Relaxed structures from a DFT study of B on Si's site next to a vacancy of Ge in SiGe (F-43m)

They can include metastable forms and reference structures, such as a clean host or a free molecule. Learned potentials proposed many of the starting structures, and made any amorphous part.

A periodic cell (BGe107Si107, charge -2, net moment 1 μB), relaxed in HSE06:
215
Lattice="-0.0001 0 -16.6403 16.6402 0 0.0001 0 -16.6402 0" pbc="T T T"
Ge 5.604 -16.627 -16.583
Ge 11.105 -16.628 -16.61
Ge 8.326 -13.874 -16.623
Ge 13.864 -13.869 -16.637
Ge 11.094 -11.098 -16.638
Ge 2.778 -8.315 -16.638
Ge 8.33 -8.304 -16.628
Ge 5.56 -5.533 -16.622
Ge 11.106 -5.489 -16.583
Ge 2.789 -2.763 -16.628
Ge 13.859 -2.767 -16.623
Ge 8.357 -2.736 -16.578
Ge 16.635 0.001 -16.638
Si 1.403 -15.255 -15.269
Si 4.166 -12.484 -15.257
Si 15.261 -12.473 -15.264
Si 1.388 -9.704 -15.257
Si 6.939 -9.7 -15.25
Si 12.478 -9.69 -15.268
Si 15.249 -6.926 -15.257
Si 1.393 -4.154 -15.25
Si 12.491 -15.242 -15.22
Si 9.71 -12.486 -15.243
Si 4.167 -6.926 -15.246
Si 9.708 -6.898 -15.226
Si 6.952 -4.141 -15.227
Si 4.194 -1.385 -15.226
Si 15.247 -1.383 -15.243
Si 9.749 -1.343 -15.157
Si 7.026 -15.262 -15.148
Si 12.471 -4.066 -15.148
Ge 0.031 -13.853 -13.89
Ge 5.555 -13.867 -13.861
Ge 2.784 -11.087 -13.867
Ge 8.32 -11.093 -13.864
Ge 13.88 -11.062 -13.89
Ge 0.006 -8.309 -13.867
Ge 5.561 -8.306 -13.858
Ge 11.094 -8.311 -13.865
Ge 2.786 -5.532 -13.858
Ge 13.866 -5.538 -13.861
Ge 0 -2.772 -13.864
Ge 2.782 0.001 -13.865
Ge 11.087 -13.861 -13.833
Ge 8.351 -5.487 -13.816
Ge 5.606 -2.742 -13.816
Ge 13.872 -0.005 -13.833
Ge 8.491 -16.577 -13.664
Ge 11.155 -2.601 -13.663
Si 4.17 -15.258 -12.473
Si 15.285 -15.238 -12.525
Si 1.396 -12.477 -12.484
Si 6.936 -12.484 -12.476
Si 12.495 -12.448 -12.525
Si 4.168 -9.702 -12.475
Si 9.709 -9.704 -12.478
Si 15.256 -9.697 -12.484
Si 1.391 -6.925 -12.475
Si 6.946 -6.911 -12.469
Si 12.475 -6.922 -12.473
Si 15.249 -4.157 -12.476
Si 4.182 -4.147 -12.469
Si 1.389 -1.384 -12.478
Si 9.716 -4.07 -12.395
Si 7.023 -1.377 -12.395
Si 9.996 -15.227 -12.158
Si 12.506 -1.097 -12.157
Ge 13.741 -13.992 -11.184
Ge 5.564 -16.636 -11.082
Ge 2.774 -13.874 -11.094
Ge 8.331 -13.859 -11.093
Ge 16.58 -11.153 -11.102
Ge 5.55 -11.098 -11.089
Ge 11.086 -11.107 -11.1
Ge 2.75 -8.343 -11.089
Ge 8.324 -8.314 -11.089
Ge 13.859 -8.319 -11.093
Ge 5.544 -5.549 -11.075
Ge 11.097 -5.529 -11.082
Ge 16.635 -5.543 -11.089
Ge 2.779 -2.769 -11.089
Ge 13.875 -2.762 -11.093
Ge 16.626 -0.007 -11.1
Ge 8.426 -2.667 -10.906
Si 12.064 -15.671 -10.447
Si 15.15 -12.583 -9.75
Si 1.378 -15.265 -9.716
Si 6.996 -15.3 -9.696
Si 4.175 -12.504 -9.704
Si 9.692 -12.483 -9.694
Si 1.345 -9.748 -9.716
Si 6.934 -9.705 -9.704
Si 12.468 -9.715 -9.716
Si 4.145 -6.948 -9.703
Si 9.704 -6.923 -9.7
Si 15.229 -6.918 -9.704
Si 1.388 -4.159 -9.704
Si 6.943 -4.15 -9.706
Si 12.433 -4.097 -9.696
Si 4.17 -1.389 -9.7
Si 15.251 -1.401 -9.694
B 9.472 -1.621 -9.465
Ge 13.658 -16.632 -8.569
Ge 11.101 -14.075 -8.569
Ge 10.927 -2.668 -8.434
Ge 8.425 -0.165 -8.434
Ge 5.579 -13.904 -8.327
Ge 16.59 -13.901 -8.347
Ge 2.759 -11.12 -8.329
Ge 8.32 -11.086 -8.312
Ge 13.832 -11.143 -8.347
Ge 5.538 -8.328 -8.315
Ge 11.089 -8.321 -8.322
Ge 16.613 -8.334 -8.329
Ge 2.765 -5.555 -8.315
Ge 8.308 -5.545 -8.308
Ge 13.829 -5.514 -8.327
Ge 0.007 -2.773 -8.313
Ge 5.548 -2.785 -8.308
Ge 2.772 -0.004 -8.322
Si 15.127 -15.312 -7.064
Si 12.421 -12.606 -7.064
Si 9.704 -15.312 -7.034
Si 1.352 -12.508 -6.956
Si 15.225 -9.741 -6.956
Si 9.715 -4.148 -6.956
Si 6.945 -1.378 -6.956
Si 12.421 -1.388 -7.034
Si 4.164 -15.262 -6.934
Si 6.937 -12.492 -6.938
Si 4.147 -9.724 -6.939
Si 9.704 -9.707 -6.928
Si 1.369 -6.946 -6.939
Si 6.929 -6.941 -6.926
Si 12.472 -6.929 -6.934
Si 4.152 -4.164 -6.926
Si 15.242 -4.156 -6.938
Si 1.386 -1.389 -6.928
Ge 2.756 -13.88 -5.562
Ge 8.339 -13.913 -5.602
Ge 13.836 -13.897 -5.61
Ge 11.091 -11.16 -5.611
Ge 5.542 -11.108 -5.551
Ge 16.625 -11.108 -5.563
Ge 2.766 -8.327 -5.552
Ge 13.853 -8.337 -5.562
Ge 16.625 -5.551 -5.55
Ge 8.315 -2.778 -5.561
Ge 13.82 -2.754 -5.602
Ge 11.087 -0.006 -5.591
Ge 16.573 -0.002 -5.611
Ge 8.319 -8.322 -5.532
Ge 5.547 -5.546 -5.536
Ge 11.078 -5.543 -5.55
Ge 2.771 -2.774 -5.532
Ge 5.55 -0.015 -5.55
Si 1.354 -15.271 -4.192
Si 6.944 -15.263 -4.176
Si 12.466 -15.267 -4.187
Si 4.15 -12.495 -4.167
Si 9.701 -12.511 -4.19
Si 15.227 -12.507 -4.201
Si 1.376 -9.717 -4.172
Si 6.929 -9.718 -4.156
Si 12.463 -9.739 -4.192
Si 4.156 -6.937 -4.159
Si 15.239 -6.943 -4.167
Si 1.375 -4.164 -4.156
Si 6.941 -4.152 -4.151
Si 12.47 -4.149 -4.176
Si 9.708 -1.385 -4.179
Si 15.222 -1.392 -4.19
Si 9.704 -6.926 -4.147
Si 4.167 -1.389 -4.147
Ge 5.556 -13.876 -2.785
Ge 11.093 -13.878 -2.784
Ge 16.625 -13.874 -2.796
Ge 2.771 -11.096 -2.782
Ge 8.326 -11.112 -2.782
Ge 13.859 -11.109 -2.796
Ge 5.549 -8.319 -2.769
Ge 11.093 -8.325 -2.774
Ge 16.637 -8.322 -2.782
Ge 2.774 -5.544 -2.769
Ge 13.857 -5.537 -2.785
Ge 11.092 -2.761 -2.774
Ge 16.622 -2.767 -2.781
Ge 2.768 0 -2.774
Ge 8.332 -0.001 -2.774
Ge 13.855 0 -2.784
Ge 8.328 -5.529 -2.749
Ge 5.564 -2.765 -2.749
Si 4.19 -15.263 -1.374
Si 9.715 -15.257 -1.377
Si 15.247 -15.257 -1.393
Si 1.381 -12.487 -1.405
Si 6.937 -12.493 -1.383
Si 12.477 -12.487 -1.393
Si 4.159 -9.709 -1.388
Si 9.706 -9.71 -1.384
Si 15.246 -9.712 -1.405
Si 1.384 -6.934 -1.388
Si 6.937 -6.926 -1.377
Si 12.471 -6.903 -1.374
Si 4.168 -4.156 -1.377
Si 15.24 -4.156 -1.383
Si 9.716 -4.131 -1.355
Si 1.383 -1.387 -1.384
Si 6.962 -1.377 -1.355
Si 12.476 -1.378 -1.377
Ge 2.784 -13.867 -0.017
Ge 0.002 -11.091 -0.015
Ge 5.554 -11.092 -0.001
Ge 13.866 -8.309 -0.017
Ge 0.001 -5.539 -0.001

A periodic cell (BGe107Si107, charge -1), relaxed in HSE06:
215
Lattice="-0.0001 0 -16.6403 16.6402 0 0.0001 0 -16.6402 0" pbc="T T T"
Ge 5.604 -16.624 -16.582
Ge 11.106 -16.627 -16.608
Ge 8.328 -13.872 -16.621
Ge 13.867 -13.867 -16.635
Ge 2.78 -8.314 -16.637
Ge 8.332 -8.303 -16.626
Ge 5.562 -5.532 -16.622
Ge 11.109 -5.49 -16.582
Ge 2.79 -2.761 -16.626
Ge 13.861 -2.766 -16.621
Ge 8.359 -2.735 -16.577
Si 1.404 -15.253 -15.268
Si 4.167 -12.482 -15.257
Si 15.263 -12.471 -15.263
Si 1.39 -9.703 -15.256
Si 12.481 -9.689 -15.268
Si 15.252 -6.926 -15.257
Si 12.492 -15.242 -15.219
Si 9.71 -12.482 -15.244
Si 6.941 -9.699 -15.249
Si 4.169 -6.925 -15.246
Si 9.713 -6.899 -15.227
Si 1.394 -4.153 -15.249
Si 6.953 -4.14 -15.229
Si 4.195 -1.381 -15.227
Si 15.252 -1.383 -15.244
Si 9.751 -1.343 -15.156
Si 7.025 -15.259 -15.148
Si 12.475 -4.069 -15.149
Ge 0.031 -13.851 -13.889
Ge 5.555 -13.864 -13.86
Ge 2.785 -11.085 -13.867
Ge 8.321 -11.092 -13.862
Ge 13.882 -11.062 -13.889
Ge 0.008 -8.308 -13.867
Ge 5.561 -8.305 -13.859
Ge 11.095 -8.312 -13.864
Ge 2.788 -5.532 -13.859
Ge 13.87 -5.538 -13.86
Ge 0.002 -2.772 -13.862
Ge 2.781 0.002 -13.864
Ge 11.09 -13.858 -13.836
Ge 8.351 -5.488 -13.82
Ge 5.605 -2.742 -13.82
Ge 13.876 -0.004 -13.836
Ge 8.493 -16.575 -13.666
Ge 11.159 -2.601 -13.666
Si 4.166 -15.253 -12.476
Si 15.289 -15.24 -12.523
Si 1.397 -12.476 -12.483
Si 6.932 -12.479 -12.476
Si 12.494 -12.445 -12.523
Si 4.169 -9.699 -12.476
Si 9.71 -9.704 -12.478
Si 15.258 -9.696 -12.483
Si 1.394 -6.924 -12.476
Si 6.952 -6.913 -12.471
Si 12.481 -6.927 -12.476
Si 15.255 -4.161 -12.476
Si 4.181 -4.142 -12.471
Si 1.389 -1.383 -12.478
Si 9.73 -4.083 -12.399
Si 7.011 -1.364 -12.399
Si 9.991 -15.217 -12.16
Si 12.516 -1.103 -12.161
Ge 13.756 -13.978 -11.187
Ge 5.552 -16.635 -11.082
Ge 2.774 -13.872 -11.092
Ge 8.33 -13.851 -11.094
Ge 5.549 -11.094 -11.088
Ge 11.087 -11.105 -11.098
Ge 16.587 -11.147 -11.102
Ge 2.757 -8.336 -11.09
Ge 8.323 -8.318 -11.089
Ge 13.862 -8.32 -11.092
Ge 0 -5.545 -11.088
Ge 5.549 -5.545 -11.085
Ge 11.099 -5.541 -11.082
Ge 2.776 -2.77 -11.089
Ge 13.883 -2.764 -11.095
Ge 16.629 -0.007 -11.098
Ge 8.403 -2.69 -10.929
Si 12.092 -15.641 -10.415
Si 1.378 -15.263 -9.715
Si 6.983 -15.293 -9.708
Si 15.159 -12.575 -9.744
Si 4.175 -12.501 -9.705
Si 9.692 -12.479 -9.693
Si 1.351 -9.742 -9.714
Si 6.934 -9.706 -9.702
Si 12.471 -9.715 -9.715
Si 4.152 -6.941 -9.699
Si 9.708 -6.932 -9.7
Si 15.233 -6.919 -9.705
Si 1.388 -4.159 -9.702
Si 6.93 -4.163 -9.675
Si 12.44 -4.11 -9.708
Si 4.161 -1.386 -9.7
Si 15.254 -1.402 -9.693
B 9.382 -1.712 -9.374
Ge 13.67 -16.63 -8.563
Ge 11.104 -14.063 -8.562
Ge 10.952 -2.689 -8.413
Ge 8.405 -0.141 -8.413
Ge 5.579 -13.897 -8.325
Ge 16.594 -13.899 -8.344
Ge 2.761 -11.119 -8.327
Ge 8.322 -11.083 -8.31
Ge 13.835 -11.14 -8.344
Ge 5.538 -8.329 -8.314
Ge 11.093 -8.324 -8.318
Ge 16.615 -8.332 -8.327
Ge 2.764 -5.555 -8.314
Ge 8.308 -5.564 -8.303
Ge 13.836 -5.514 -8.324
Ge 0.01 -2.772 -8.31
Ge 5.529 -2.786 -8.303
Ge 2.769 -0.001 -8.318
Si 15.133 -15.307 -7.057
Si 12.427 -12.6 -7.056
Si 9.719 -15.306 -7.02
Si 1.355 -12.506 -6.953
Si 15.228 -9.738 -6.953
Si 12.427 -1.375 -7.02
Si 4.164 -15.257 -6.937
Si 6.939 -12.488 -6.936
Si 4.147 -9.724 -6.936
Si 9.706 -9.706 -6.924
Si 1.37 -6.947 -6.936
Si 6.923 -6.949 -6.917
Si 12.477 -6.93 -6.937
Si 4.145 -4.17 -6.917
Si 9.688 -4.157 -6.941
Si 15.246 -4.154 -6.936
Si 1.387 -1.387 -6.925
Si 6.936 -1.405 -6.941
Ge 2.759 -13.876 -5.559
Ge 8.34 -13.907 -5.598
Ge 13.839 -13.894 -5.605
Ge 11.094 -11.156 -5.606
Ge 16.628 -11.106 -5.56
Ge 13.858 -8.335 -5.559
Ge 11.092 -5.537 -5.552
Ge 13.827 -2.753 -5.598
Ge 5.556 -0.002 -5.552
Ge 11.089 -0.004 -5.575
Ge 16.577 0.001 -5.607
Ge 5.544 -11.105 -5.549
Ge 2.767 -8.326 -5.549
Ge 8.322 -8.323 -5.528
Ge 5.547 -5.547 -5.531
Ge 16.628 -5.549 -5.548
Ge 2.77 -2.772 -5.528
Ge 8.314 -2.779 -5.537
Si 1.357 -15.267 -4.19
Si 6.95 -15.258 -4.172
Si 12.472 -15.262 -4.179
Si 4.152 -12.491 -4.165
Si 9.706 -12.508 -4.186
Si 15.23 -12.504 -4.197
Si 1.378 -9.716 -4.169
Si 6.93 -9.718 -4.152
Si 12.467 -9.736 -4.19
Si 4.155 -6.938 -4.155
Si 9.704 -6.918 -4.151
Si 15.243 -6.941 -4.165
Si 1.376 -4.163 -4.152
Si 12.475 -4.143 -4.172
Si 4.175 -1.39 -4.151
Si 9.711 -1.382 -4.166
Si 15.225 -1.387 -4.186
Si 6.935 -4.158 -4.138
Ge 2.776 -16.636 -2.778
Ge 8.332 -16.638 -2.767
Ge 5.557 -13.872 -2.783
Ge 11.095 -13.875 -2.779
Ge 16.627 -13.872 -2.793
Ge 2.773 -11.095 -2.78
Ge 8.328 -11.11 -2.779
Ge 13.862 -11.106 -2.793
Ge -0.001 -8.321 -2.78
Ge 5.551 -8.319 -2.766
Ge 11.098 -8.318 -2.778
Ge 2.775 -5.543 -2.766
Ge 13.862 -5.536 -2.783
Ge 11.095 -2.761 -2.767
Ge 16.623 -2.765 -2.779
Ge 13.858 0.001 -2.779
Ge 8.332 -5.53 -2.744
Ge 5.563 -2.762 -2.744
Si 4.192 -15.259 -1.373
Si 9.718 -15.255 -1.372
Si 15.25 -15.254 -1.39
Si 1.383 -12.485 -1.403
Si 6.939 -12.491 -1.381
Si 12.479 -12.484 -1.39
Si 4.16 -9.708 -1.385
Si 9.708 -9.704 -1.387
Si 15.248 -9.71 -1.403
Si 1.386 -6.933 -1.385
Si 6.938 -6.926 -1.374
Si 12.474 -6.902 -1.373
Si 4.167 -4.155 -1.374
Si 15.243 -4.154 -1.381
Si 9.718 -4.131 -1.351
Si 1.389 -1.386 -1.387
Si 6.963 -1.375 -1.351
Si 12.479 -1.376 -1.372
Ge 0 -16.638 0.001
Ge 2.785 -13.865 -0.015
Ge 0.005 -11.089 -0.013
Ge 5.555 -11.09 0
Ge 11.096 -11.094 0.001
Ge 13.869 -8.308 -0.015
Ge 0.003 -5.539 0
